Relaxed structures from a DFT study of these cases:
- the reaction O-H* + Ru(tmm)(CO)3 → O-Ru(CO)3(tmm·H)* (Ru(tmm)(CO)3 = tricarbonyl(trimethylenemethane)ruthenium) at a full inhibitor layer of acetic acid (bound by AcOH + OH* → C2H3O2* + H2O; 3.4 per nm²), less one molecule per cell, on amorphous SiO2 with 4.1 OH per nm²
- the reaction Ru(tmm)(CO)3 → Ru(tmm)(CO)2* + CO (Ru(tmm)(CO)3 = tricarbonyl(trimethylenemethane)ruthenium) at a full inhibitor layer of acetic acid (bound by AcOH + OH* → C2H3O2* + H2O; 3.4 per nm²) on amorphous SiO2 with 4.1 OH per nm²
- tricarbonyl(trimethylenemethane)ruthenium adsorbed on a full inhibitor layer of acetic acid (bound by AcOH + OH* → C2H3O2* + H2O; 3.4 per nm²), less one molecule per cell, on amorphous SiO2 with 4.1 OH per nm²
- the reaction Ru(tmm)(CO)3 → Ru(tmm)(CO)2* + CO (Ru(tmm)(CO)3 = tricarbonyl(trimethylenemethane)ruthenium) at a full inhibitor layer of acetic acid (bound by AcOH + OH* → C2H3O2* + H2O; 3.4 per nm²), less one molecule per cell, on amorphous SiO2 with 4.1 OH per nm²
- the reaction [C2H3O2]* + Ru(tmm)(CO)3 → [C2H3O2]Ru(tmm)(CO)2* + CO (Ru(tmm)(CO)3 = tricarbonyl(trimethylenemethane)ruthenium) at a full inhibitor layer of acetic acid (bound by AcOH + OH* → C2H3O2* + H2O; 3.4 per nm²), less one molecule per cell, on amorphous SiO2 with 4.1 OH per nm²
- the reaction O-H* + Ru(tmm)(CO)3 → O-Ru(CO)3(tmm·H)* (Ru(tmm)(CO)3 = tricarbonyl(trimethylenemethane)ruthenium) at a full inhibitor layer of acetic acid (bound by AcOH + OH* → C2H3O2* + H2O; 3.4 per nm²) on amorphous SiO2 with 4.1 OH per nm²
- tricarbonyl(trimethylenemethane)ruthenium adsorbed on a full inhibitor layer of acetic acid (bound by AcOH + OH* → C2H3O2* + H2O; 3.4 per nm²) on amorphous SiO2 with 4.1 OH per nm²
- the reaction [C2H3O2]* + Ru(tmm)(CO)3 → [C2H3O2]Ru(tmm)(CO)2* + CO (Ru(tmm)(CO)3 = tricarbonyl(trimethylenemethane)ruthenium) at a full inhibitor layer of acetic acid (bound by AcOH + OH* → C2H3O2* + H2O; 3.4 per nm²) on amorphous SiO2 with 4.1 OH per nm²

They can include metastable forms and reference structures, such as a clean host or a free molecule. Learned potentials proposed many of the starting structures, and made any amorphous part.

A slab (C10H22O65Si29), relaxed in r2SCAN+rVV10 with the first 34 atoms held:
126
Lattice="12.0481 0 0 -0.1842 12.0409 0 0 0 27.5" pbc="T T F"
H 6.495 8.504 6
H 1.397 2.37 6.221
H 5.891 4.253 6.189
H 11.44 11.547 6.235
O 0.269 11.591 6.618
O 0.771 2.226 6.933
O 8.161 3.645 7.092
H 10.633 4.226 7.212
Si 6.606 3.958 7.436
Si 6.571 8.685 7.449
Si 0.771 0.764 7.654
O 7.192 10.182 7.743
H 2.94 4.14 7.884
Si 9.444 3.98 8.027
O 5.941 2.668 8.148
O 7.549 7.546 8.092
O 5.076 8.57 8.086
O 2.237 0.405 8.21
O 6.488 5.182 8.481
O 9.145 0.083 8.704
O 11.695 0.874 8.784
O 9.067 5.368 8.81
O 3.884 10.753 8.875
O 9.703 2.679 8.951
Si 7.654 6.183 8.968
Si 7.948 10.878 9
Si 3.326 0.06 9.347
Si 10.2 1.178 9.301
Si 4.285 9.267 9.312
O 8.806 9.659 9.647
O 2.968 8.441 9.835
O 6.863 11.426 10.101
O 5.329 9.28 10.562
O 2.308 11.819 10.685
Si 3.004 4.296 9.329
O 2.999 5.89 9.475
O 4.473 1.164 9.659
Si 5.353 2.519 9.656
O 4.375 3.748 9.989
O 1.797 3.572 10.135
O 7.305 6.461 10.515
Si 2.843 7.025 10.584
O 6.543 2.644 10.761
O 10.337 1.104 10.908
Si 9.2 9.481 11.215
O 1.407 6.786 11.302
O 10.686 10.003 11.487
O 11.747 3.278 11.574
O 4.132 7.038 11.586
Si 1.321 3.307 11.665
O 9.013 7.968 11.733
Si 7.104 11.487 11.712
O 9.05 3.179 11.761
Si 10.464 2.372 11.923
Si 7.674 7.084 11.949
Si 4.974 8.403 11.927
Si 7.602 2.467 11.965
Si 2.001 0.285 12.137
O 7.907 0.884 12.077
O 8.188 10.376 12.091
O 1.975 1.918 12.216
O 0.306 11.82 12.303
O 6.412 7.947 12.521
O 1.756 4.572 12.61
O 5.872 11.272 12.743
Si 1.213 6.102 12.774
Si 11.417 10.621 12.787
O 4.009 9.243 12.906
O 7.994 5.919 13.011
O 2.755 11.586 13.225
O 10.733 1.834 13.422
O 7.056 2.876 13.443
O 11.748 6.066 13.388
O 0.221 9.379 13.368
O 1.947 7.223 13.709
H 5.409 5.307 13.787
O 10.334 11.261 13.844
Si 3.356 10.28 13.973
Si 10.223 0.707 14.442
Si 1.145 8.491 14.359
Si 5.886 11.382 14.384
Si 8.544 5.696 14.508
O 9.201 4.229 14.609
H 4.106 6.123 14.703
O 6.126 0.887 14.804
O 8.699 1.095 14.811
Si 7.327 1.952 14.757
C 5.062 5.613 14.776
Si 11.282 6.51 14.89
O 9.698 6.798 14.87
O 2.274 9.5 14.905
O 7.172 10.498 14.912
O 4.524 10.772 14.96
O 0.979 0.288 15.231
H 4.954 4.697 15.362
C 6.077 6.496 15.421
O 0.08 7.81 15.395
H 9.43 3.901 15.504
O 1.584 4.909 15.51
O 7.317 5.895 15.565
H 9.419 9.583 15.701
O 5.892 7.598 15.848
O 10.95 0.76 15.931
O 11.484 5.304 16.012
C 0.182 0.363 16.132
O 7.113 2.844 16.124
C 0.612 4.654 16.178
C 7.575 10.521 16.216
H 8.212 8.533 16.42
C 8.655 9.529 16.476
O 7.084 11.269 17.023
O 9.106 3.232 17.086
H 1.426 3.005 17.239
H 11.674 3.041 17.151
C 7.902 3.111 17.175
C 0.537 3.63 17.26
H 9.078 9.691 17.464
C 0.453 0.012 17.558
H 1.339 11.973 17.725
H 11.849 11.085 17.759
H -0.007 0.735 18.23
H 0.467 4.142 18.222
H 6.388 4.068 18.293
C 7.122 3.272 18.435
H 6.569 2.352 18.632
H 7.783 3.511 19.262

A slab (C17H28O68RuSi29), relaxed in r2SCAN+rVV10 with the first 34 atoms held:
143
Lattice="12.0481 0 0 -0.1842 12.0409 0 0 0 30" pbc="T T F"
H 6.495 8.504 6
H 1.397 2.37 6.221
H 5.891 4.253 6.189
H 11.44 11.547 6.236
O 0.269 11.591 6.618
O 0.771 2.226 6.933
O 8.161 3.645 7.092
H 10.633 4.226 7.212
Si 6.606 3.958 7.436
Si 6.571 8.685 7.449
Si 0.771 0.764 7.654
O 7.192 10.182 7.744
H 2.94 4.14 7.884
Si 9.444 3.98 8.027
O 5.941 2.668 8.148
O 7.549 7.546 8.092
O 5.076 8.57 8.086
O 2.237 0.405 8.21
O 6.488 5.182 8.481
O 9.145 0.083 8.704
O 11.695 0.874 8.784
O 9.067 5.368 8.81
O 3.884 10.753 8.875
O 9.703 2.679 8.951
Si 7.654 6.183 8.968
Si 7.948 10.878 9.001
Si 3.326 0.06 9.346
Si 10.2 1.178 9.301
Si 4.285 9.267 9.312
O 8.806 9.659 9.647
O 2.968 8.441 9.835
O 6.863 11.426 10.101
O 5.329 9.28 10.562
O 2.308 11.819 10.685
Si 3.003 4.294 9.329
O 2.995 5.889 9.473
O 4.473 1.163 9.658
Si 5.355 2.518 9.659
O 4.375 3.748 9.989
O 1.795 3.569 10.132
O 7.305 6.461 10.516
Si 2.84 7.023 10.582
O 6.537 2.635 10.777
O 10.339 1.107 10.908
Si 9.194 9.479 11.216
O 1.406 6.787 11.304
O 10.676 10.008 11.487
O 11.744 3.28 11.576
O 4.132 7.033 11.582
Si 1.317 3.307 11.664
O 9.009 7.966 11.736
Si 7.103 11.49 11.709
O 9.043 3.177 11.772
Si 10.461 2.372 11.929
Si 4.971 8.398 11.922
Si 7.6 2.456 11.98
Si 7.669 7.082 11.952
Si 2.001 0.287 12.135
O 7.924 0.877 12.076
O 8.171 10.364 12.09
O 1.973 1.919 12.214
O 0.307 11.82 12.297
O 6.407 7.947 12.523
O 1.757 4.572 12.605
O 5.857 11.304 12.732
Si 1.214 6.1 12.776
Si 11.419 10.623 12.783
O 4.005 9.242 12.897
O 7.981 5.922 13.019
O 2.758 11.59 13.223
O 10.734 1.833 13.426
O 11.749 6.067 13.389
O 0.224 9.376 13.354
O 7.054 2.839 13.467
O 1.948 7.223 13.708
O 10.341 11.262 13.842
H 5.244 5.513 13.955
Si 3.35 10.278 13.964
Si 1.141 8.49 14.351
Si 5.879 11.373 14.371
Si 10.244 0.705 14.456
Si 8.556 5.683 14.505
O 9.224 4.221 14.575
O 8.715 1.071 14.832
Si 7.347 1.938 14.794
O 7.199 10.461 14.816
O 6.165 0.847 14.872
Si 11.285 6.508 14.893
O 9.699 6.796 14.867
O 2.272 9.497 14.897
C 5.019 5.802 14.985
H 4.105 6.388 15.021
O 4.528 10.751 14.95
O 0.983 0.223 15.239
O 0.077 7.817 15.39
H 9.472 3.881 15.462
O 1.578 4.903 15.485
H 4.891 4.873 15.545
C 6.168 6.569 15.544
H 9.491 9.741 15.514
O 7.337 5.835 15.581
O 10.974 0.764 15.939
O 11.491 5.313 16.023
O 6.139 7.686 15.979
C 0.203 0.355 16.149
C 7.545 10.357 16.101
O 7.136 2.836 16.154
C 0.626 4.668 16.188
C 8.803 9.616 16.347
H 8.55 8.556 16.412
O 6.828 10.87 16.948
O 9.165 3.24 17.03
H 11.714 3.095 17.247
C 7.959 3.201 17.156
H 1.47 3.065 17.293
C 0.579 3.688 17.308
H 9.236 9.93 17.295
C 0.486 0.07 17.585
C 2.666 7.858 17.56
H 1.558 0.051 17.758
H -0.107 11.122 17.816
O 2.287 8.775 18.091
H 12.027 0.778 18.238
H 6.79 4.589 18.203
H 0.533 4.236 18.252
C 7.225 3.602 18.386
H 6.406 2.918 18.595
H 5.363 8.632 18.563
H 7.775 8.247 18.668
Ru 6.9 10.939 19.143
H 7.913 3.666 19.223
C 5.811 0.269 19.271
C 8.423 12.028 19.32
C 5.44 9.255 19.448
O 9.543 0.638 19.51
O 4.992 1.064 19.451
C 7.831 8.915 19.521
H 4.511 9.555 19.917
H 8.773 8.939 20.055
C 6.628 9.201 20.23
C 6.755 10.273 21.189
H 5.865 10.604 21.711
H 7.675 10.346 21.756

A slab (C16H28O67RuSi29), relaxed in r2SCAN+rVV10 with the first 34 atoms held:
141
Lattice="12.0481 0 0 -0.1842 12.0409 0 0 0 30" pbc="T T F"
H 6.495 8.504 6
H 1.397 2.37 6.221
H 5.891 4.253 6.189
H 11.44 11.547 6.236
O 0.269 11.591 6.618
O 0.771 2.226 6.933
O 8.161 3.645 7.092
H 10.633 4.226 7.212
Si 6.606 3.958 7.436
Si 6.571 8.685 7.449
Si 0.771 0.764 7.654
O 7.192 10.182 7.744
H 2.94 4.14 7.884
Si 9.444 3.98 8.027
O 5.941 2.668 8.148
O 7.549 7.546 8.092
O 5.076 8.57 8.086
O 2.237 0.405 8.21
O 6.488 5.182 8.481
O 9.145 0.083 8.704
O 11.695 0.874 8.784
O 9.067 5.368 8.81
O 3.884 10.753 8.875
O 9.703 2.679 8.951
Si 7.654 6.183 8.968
Si 7.948 10.878 9.001
Si 3.326 0.06 9.346
Si 10.2 1.178 9.301
Si 4.285 9.267 9.312
O 8.806 9.659 9.647
O 2.968 8.441 9.835
O 6.863 11.426 10.101
O 5.329 9.28 10.562
O 2.308 11.819 10.685
Si 3.005 4.294 9.33
O 3 5.889 9.472
O 4.473 1.163 9.658
Si 5.355 2.518 9.658
O 4.377 3.748 9.989
O 1.797 3.571 10.136
O 7.302 6.461 10.514
Si 2.842 7.023 10.581
O 6.541 2.634 10.771
O 10.34 1.108 10.908
Si 9.193 9.48 11.218
O 1.405 6.783 11.298
O 10.674 10.009 11.497
O 11.746 3.279 11.576
O 4.131 7.034 11.584
Si 1.319 3.306 11.666
O 9.009 7.965 11.733
Si 7.103 11.492 11.709
O 9.045 3.178 11.772
Si 10.462 2.372 11.928
Si 7.669 7.082 11.949
Si 4.971 8.399 11.923
Si 7.602 2.457 11.977
Si 1.998 0.284 12.136
O 7.926 0.878 12.076
O 8.168 10.363 12.09
O 1.973 1.917 12.216
O 0.303 11.821 12.301
O 6.408 7.946 12.52
O 1.757 4.571 12.61
O 5.856 11.311 12.732
Si 1.212 6.101 12.772
Si 11.414 10.626 12.794
O 4.006 9.245 12.897
O 7.984 5.916 13.01
O 2.752 11.585 13.226
O 10.732 1.836 13.427
O 11.747 6.062 13.384
O 0.219 9.382 13.37
O 7.046 2.846 13.458
O 1.944 7.225 13.704
O 10.331 11.268 13.849
H 5.304 5.342 13.904
Si 3.349 10.275 13.969
Si 1.141 8.489 14.36
Si 5.877 11.383 14.37
Si 10.234 0.713 14.459
Si 8.548 5.687 14.501
O 9.201 4.219 14.589
O 8.708 1.094 14.837
Si 7.337 1.953 14.791
O 7.203 10.481 14.819
O 6.159 0.859 14.868
C 5.026 5.701 14.898
H 4.094 6.256 14.851
Si 11.284 6.502 14.889
O 9.699 6.791 14.862
O 2.278 9.489 14.903
O 4.528 10.757 14.949
O 0.963 0.177 15.262
C 6.122 6.55 15.444
O 0.077 7.806 15.393
H 9.449 3.893 15.481
H 4.905 4.814 15.524
O 1.588 4.93 15.522
O 7.322 5.876 15.564
H 9.488 9.763 15.605
O 6.03 7.689 15.806
O 10.962 0.773 15.943
O 11.481 5.297 16.009
O 7.104 2.862 16.141
C 7.506 10.327 16.11
C 0.18 0.334 16.165
C 0.621 4.669 16.195
H 8.487 8.493 16.291
C 8.74 9.553 16.368
O 6.77 10.823 16.952
O 9.11 3.28 17.061
H 11.705 3.062 17.197
C 7.9 3.249 17.156
H 1.458 3.058 17.296
C 0.558 3.668 17.297
H 9.104 9.753 17.372
C 0.442 0.053 17.606
H 1.324 11.985 17.777
H 11.801 11.16 17.868
H 6.584 4.584 18.105
H 4.814 8.779 18.119
H 0.008 0.822 18.243
H 0.474 4.198 18.249
H 7.12 7.932 18.267
C 7.13 3.671 18.355
H 6.393 2.916 18.624
C 4.942 9.233 19.096
Ru 6.708 10.625 19.137
H 7.806 3.868 19.182
C 7.223 8.431 19.225
C 5.899 0.15 19.417
C 8.394 11.351 19.543
H 4.054 9.628 19.572
O 5.242 1.062 19.686
H 8.108 8.195 19.804
C 6.038 8.828 19.911
O 9.427 11.763 19.858
C 6.282 9.697 21.04
H 5.428 10.112 21.562
H 7.152 9.507 21.656

A slab (C15H26O67RuSi29), relaxed in r2SCAN+rVV10 with the first 34 atoms held:
138
Lattice="12.0481 0 0 -0.1842 12.0409 0 0 0 30" pbc="T T F"
H 6.495 8.504 6
H 1.397 2.37 6.221
H 5.891 4.253 6.189
H 11.44 11.547 6.235
O 0.269 11.591 6.618
O 0.771 2.226 6.933
O 8.161 3.645 7.092
H 10.633 4.226 7.212
Si 6.606 3.958 7.436
Si 6.571 8.685 7.449
Si 0.771 0.764 7.654
O 7.192 10.182 7.744
H 2.94 4.14 7.884
Si 9.444 3.98 8.027
O 5.941 2.668 8.148
O 7.549 7.546 8.092
O 5.076 8.57 8.086
O 2.237 0.405 8.21
O 6.488 5.182 8.481
O 9.145 0.083 8.704
O 11.695 0.874 8.784
O 9.067 5.368 8.81
O 3.884 10.753 8.875
O 9.703 2.679 8.951
Si 7.654 6.183 8.968
Si 7.948 10.878 9.001
Si 3.326 0.06 9.346
Si 10.2 1.178 9.301
Si 4.285 9.267 9.312
O 8.806 9.659 9.647
O 2.968 8.441 9.835
O 6.863 11.426 10.101
O 5.329 9.28 10.562
O 2.308 11.819 10.685
Si 2.996 4.302 9.328
O 3.001 5.897 9.468
O 4.473 1.164 9.662
Si 5.35 2.524 9.656
O 4.364 3.748 9.986
O 1.782 3.596 10.137
O 7.31 6.467 10.518
Si 2.846 7.024 10.585
O 6.535 2.668 10.764
O 10.337 1.1 10.906
Si 9.207 9.485 11.216
O 1.419 6.784 11.317
O 10.691 10.02 11.481
O 11.743 3.272 11.58
O 4.141 7.036 11.582
Si 1.315 3.317 11.669
O 9.01 7.974 11.744
Si 7.109 11.487 11.71
O 9.049 3.176 11.766
Si 10.462 2.36 11.934
Si 4.975 8.402 11.919
Si 7.598 2.474 11.964
Si 7.669 7.087 11.958
Si 2.016 0.3 12.133
O 7.889 0.892 12.053
O 8.203 10.387 12.094
O 1.991 1.929 12.195
O 0.329 11.833 12.352
O 6.413 7.967 12.523
O 1.753 4.57 12.627
Si 1.221 6.103 12.791
Si 11.434 10.615 12.787
O 5.887 11.254 12.752
O 4.001 9.244 12.892
O 7.952 5.922 13.03
O 2.771 11.612 13.237
O 0.26 9.362 13.312
O 10.735 1.807 13.417
O 11.75 6.079 13.388
O 7.049 2.861 13.452
O 1.963 7.218 13.728
O 10.394 11.241 13.881
H 5.575 4.85 14.042
Si 3.36 10.284 13.957
Si 1.15 8.493 14.35
H 5.113 6.51 14.368
Si 5.899 11.367 14.389
Si 10.256 0.69 14.477
Si 8.54 5.707 14.516
O 9.212 4.243 14.568
O 8.681 1.017 14.722
Si 7.343 1.91 14.744
O 6.112 0.872 14.814
C 5.189 5.516 14.816
O 9.68 6.832 14.832
Si 11.263 6.54 14.879
O 2.267 9.525 14.889
O 7.16 10.468 14.952
O 4.536 10.741 14.957
H 4.206 5.191 15.147
O 1.931 1.468 15.31
H 9.495 3.892 15.433
O 0.061 7.843 15.372
O 1.561 4.99 15.602
O 7.418 5.931 15.68
H 9.474 9.578 15.68
O 11.013 0.779 15.9
O 11.446 5.375 16.041
C 6.126 5.577 15.978
O 7.233 2.773 16.143
C 7.679 10.577 16.211
C 0.615 4.847 16.336
C 2.058 1.027 16.358
H 8.27 8.555 16.433
H 10.627 1.414 16.518
C 8.723 9.548 16.469
O 9.313 2.923 16.962
O 7.307 11.423 16.984
O 5.828 5.391 17.123
H 4.997 0.682 17.161
C 8.114 2.838 17.161
H 9.179 9.717 17.44
C 0.607 4.132 17.641
H 1.498 3.522 17.746
H 11.749 3.535 17.742
O 1.39 9.486 17.789
C 1.673 10.591 17.879
C 4.56 0.136 17.988
Ru 2.334 0.385 18.142
H 3.971 2.737 18.052
H 4.711 11.155 18.105
H 0.583 4.882 18.436
C 7.463 2.824 18.492
H 6.739 3.641 18.53
H 6.91 1.888 18.598
C 0.616 0.896 18.792
C 3.54 2.142 18.85
C 4.103 0.857 19.132
O 11.628 1.206 19.175
H 8.207 2.921 19.276
H 3.08 2.696 19.66
C 3.384 0.082 20.097
H 3.508 11.1 20.275
H 2.916 0.591 20.93

A slab (C15H26O67RuSi29), relaxed in r2SCAN+rVV10 with the first 34 atoms held:
138
Lattice="12.0481 0 0 -0.1842 12.0409 0 0 0 30" pbc="T T F"
H 6.495 8.504 6
H 1.397 2.37 6.221
H 5.891 4.253 6.189
H 11.44 11.547 6.235
O 0.269 11.591 6.618
O 0.771 2.226 6.933
O 8.161 3.645 7.092
H 10.633 4.226 7.212
Si 6.606 3.958 7.436
Si 6.571 8.685 7.449
Si 0.771 0.764 7.654
O 7.192 10.182 7.744
H 2.94 4.14 7.884
Si 9.444 3.98 8.027
O 5.941 2.668 8.148
O 7.549 7.546 8.092
O 5.076 8.57 8.086
O 2.237 0.405 8.21
O 6.488 5.182 8.481
O 9.145 0.083 8.704
O 11.695 0.874 8.784
O 9.067 5.368 8.81
O 3.884 10.753 8.875
O 9.703 2.679 8.951
Si 7.654 6.183 8.968
Si 7.948 10.878 9.001
Si 3.326 0.06 9.346
Si 10.2 1.178 9.301
Si 4.285 9.267 9.312
O 8.806 9.659 9.647
O 2.968 8.441 9.835
O 6.863 11.426 10.101
O 5.329 9.28 10.562
O 2.308 11.819 10.685
Si 3.001 4.3 9.328
O 3.003 5.893 9.476
O 4.472 1.164 9.662
Si 5.351 2.522 9.656
O 4.369 3.748 9.987
O 1.789 3.581 10.13
O 7.313 6.458 10.523
Si 2.843 7.026 10.586
O 6.535 2.657 10.767
O 10.341 1.1 10.904
Si 9.196 9.483 11.219
O 1.41 6.785 11.307
O 10.681 10.01 11.494
O 11.74 3.282 11.57
O 4.13 7.045 11.592
O 9.05 3.183 11.745
Si 1.311 3.316 11.659
O 9.006 7.971 11.744
Si 7.105 11.493 11.711
Si 10.46 2.368 11.921
Si 4.972 8.409 11.924
Si 7.607 2.471 11.958
Si 7.668 7.083 11.963
Si 1.997 0.296 12.127
O 7.908 0.89 12.055
O 8.187 10.381 12.094
O 1.969 1.925 12.206
O 0.312 11.824 12.335
O 6.407 7.959 12.523
O 1.757 4.571 12.611
O 5.87 11.289 12.742
Si 1.224 6.104 12.783
Si 11.423 10.61 12.796
O 4.003 9.266 12.893
O 7.973 5.93 13.045
O 0.245 9.362 13.341
O 2.732 11.618 13.252
O 10.726 1.815 13.405
O 7.078 2.866 13.449
O 11.757 6.07 13.391
O 1.966 7.227 13.709
O 10.39 11.248 13.888
H 5.632 4.705 14.026
Si 3.35 10.296 13.961
H 5.213 6.395 14.244
Si 1.154 8.486 14.355
Si 5.885 11.397 14.382
Si 10.266 0.701 14.477
O 9.251 4.215 14.542
Si 8.564 5.676 14.522
Si 7.362 1.923 14.749
C 5.239 5.426 14.744
O 6.126 0.898 14.815
O 8.697 1.022 14.762
Si 11.294 6.502 14.898
O 9.708 6.783 14.89
O 2.274 9.513 14.896
O 7.164 10.497 14.904
O 4.515 10.792 14.949
H 4.235 5.145 15.055
H 9.54 3.868 15.406
O 0.086 7.81 15.39
O 1.626 5.003 15.498
O 7.437 5.846 15.691
H 9.472 9.737 15.788
O 11.069 0.825 15.873
C 6.129 5.523 15.938
O 11.517 5.287 16.013
O 7.257 2.804 16.136
O 5.509 8.289 16.108
C 0.68 4.702 16.186
C 7.536 10.505 16.216
H 8.305 8.541 16.313
H 10.685 1.463 16.487
C 8.654 9.561 16.487
H 0.696 2.684 16.777
O 9.331 2.937 16.976
C 4.879 8.564 17.027
O 6.982 11.207 17.026
O 5.779 5.379 17.077
C 8.127 2.884 17.159
C 0.7 3.666 17.258
H 2.464 6.749 17.322
H 8.991 9.67 17.514
O 2.466 11.474 17.454
H 1.634 3.749 17.812
H 1.201 7.983 17.842
C 2.989 10.534 17.841
H 11.888 3.744 17.917
C 2.156 7.509 18.031
C 7.459 2.93 18.481
H 6.749 3.76 18.477
Ru 3.799 8.945 18.538
H 6.886 2.01 18.613
H 4.324 6.168 18.833
H 8.191 3.043 19.274
C 2.64 7.434 19.376
C 3.971 6.932 19.514
C 5.156 9.823 19.562
H 1.378 9.065 20.057
C 2.33 8.568 20.193
O 5.96 10.312 20.214
H 4.439 6.968 20.49
H 2.76 8.626 21.185

A slab (C15H26O67RuSi29), relaxed in r2SCAN+rVV10 with the first 34 atoms held:
138
Lattice="12.0481 0 0 -0.1842 12.0409 0 0 0 30" pbc="T T F"
H 6.495 8.504 6
H 1.397 2.37 6.221
H 5.891 4.253 6.189
H 11.44 11.547 6.235
O 0.269 11.591 6.618
O 0.771 2.226 6.933
O 8.161 3.645 7.092
H 10.633 4.226 7.212
Si 6.606 3.958 7.436
Si 6.571 8.685 7.449
Si 0.771 0.764 7.654
O 7.192 10.182 7.744
H 2.94 4.14 7.884
Si 9.444 3.98 8.027
O 5.941 2.668 8.148
O 7.549 7.546 8.092
O 5.076 8.57 8.086
O 2.237 0.405 8.21
O 6.488 5.182 8.481
O 9.145 0.083 8.704
O 11.695 0.874 8.784
O 9.067 5.368 8.81
O 3.884 10.753 8.875
O 9.703 2.679 8.951
Si 7.654 6.183 8.968
Si 7.948 10.878 9.001
Si 3.326 0.06 9.346
Si 10.2 1.178 9.301
Si 4.285 9.267 9.312
O 8.806 9.659 9.647
O 2.968 8.441 9.835
O 6.863 11.426 10.101
O 5.329 9.28 10.562
O 2.308 11.819 10.685
Si 2.999 4.3 9.328
O 2.995 5.894 9.481
O 4.471 1.165 9.662
Si 5.35 2.523 9.656
O 4.368 3.749 9.986
O 1.788 3.578 10.13
O 7.313 6.458 10.522
Si 2.84 7.028 10.59
O 6.535 2.658 10.765
O 10.339 1.099 10.904
Si 9.197 9.482 11.218
O 1.41 6.791 11.318
O 10.684 10.006 11.491
O 11.74 3.281 11.568
O 4.13 7.045 11.593
O 9.05 3.183 11.744
Si 1.31 3.316 11.659
O 9.005 7.971 11.744
Si 7.106 11.492 11.71
Si 10.46 2.367 11.921
Si 4.972 8.409 11.924
Si 7.607 2.472 11.957
Si 7.666 7.082 11.964
Si 1.997 0.296 12.127
O 7.905 0.891 12.056
O 8.19 10.382 12.094
O 1.97 1.925 12.206
O 0.312 11.824 12.332
O 6.407 7.959 12.524
O 1.756 4.571 12.61
O 5.872 11.284 12.741
Si 1.222 6.102 12.791
Si 11.425 10.608 12.793
O 4.003 9.265 12.892
O 7.968 5.929 13.045
O 0.255 9.363 13.333
O 2.733 11.619 13.252
O 10.726 1.814 13.404
O 7.079 2.869 13.448
O 11.756 6.071 13.401
O 1.967 7.217 13.725
O 10.389 11.245 13.883
Si 3.351 10.297 13.961
H 5.615 4.697 14.066
H 5.208 6.392 14.271
Si 1.156 8.488 14.355
Si 5.887 11.396 14.381
Si 10.269 0.698 14.475
Si 8.562 5.686 14.524
O 9.253 4.228 14.553
Si 7.364 1.922 14.745
O 6.128 0.897 14.808
O 8.701 1.024 14.762
C 5.234 5.428 14.781
Si 11.287 6.517 14.902
O 9.701 6.803 14.878
O 2.277 9.513 14.896
O 7.165 10.497 14.908
O 4.517 10.792 14.949
H 4.233 5.153 15.105
H 9.521 3.876 15.423
O 0.082 7.826 15.39
O 1.587 4.938 15.508
O 7.44 5.865 15.695
H 9.454 9.687 15.742
O 11.08 0.809 15.866
O 11.499 5.334 16.049
C 6.141 5.527 15.962
O 7.256 2.803 16.13
O 5.534 8.306 16.146
C 0.653 4.735 16.245
C 7.552 10.518 16.215
H 8.285 8.548 16.38
H 10.729 1.463 16.481
C 8.665 9.567 16.484
O 9.321 2.943 16.986
O 7.017 11.236 17.024
O 5.811 5.374 17.106
C 4.887 8.573 17.055
C 8.118 2.855 17.162
H 1.446 3.106 17.352
H 2.578 6.646 17.354
O 2.381 11.414 17.413
C 0.677 3.867 17.457
H 9.048 9.718 17.489
H 11.748 3.431 17.649
H 1.24 7.821 17.827
C 2.911 10.486 17.819
C 2.215 7.401 18.043
H 0.931 4.504 18.31
C 7.443 2.816 18.48
H 6.692 3.608 18.507
Ru 3.771 8.935 18.549
H 6.918 1.861 18.567
H 4.434 6.192 18.908
H 8.164 2.93 19.283
C 2.679 7.38 19.397
C 4.032 6.951 19.567
C 5.068 9.907 19.567
H 1.319 8.955 20.02
C 2.294 8.512 20.185
O 5.84 10.465 20.201
H 4.48 7.03 20.55
H 2.701 8.614 21.183
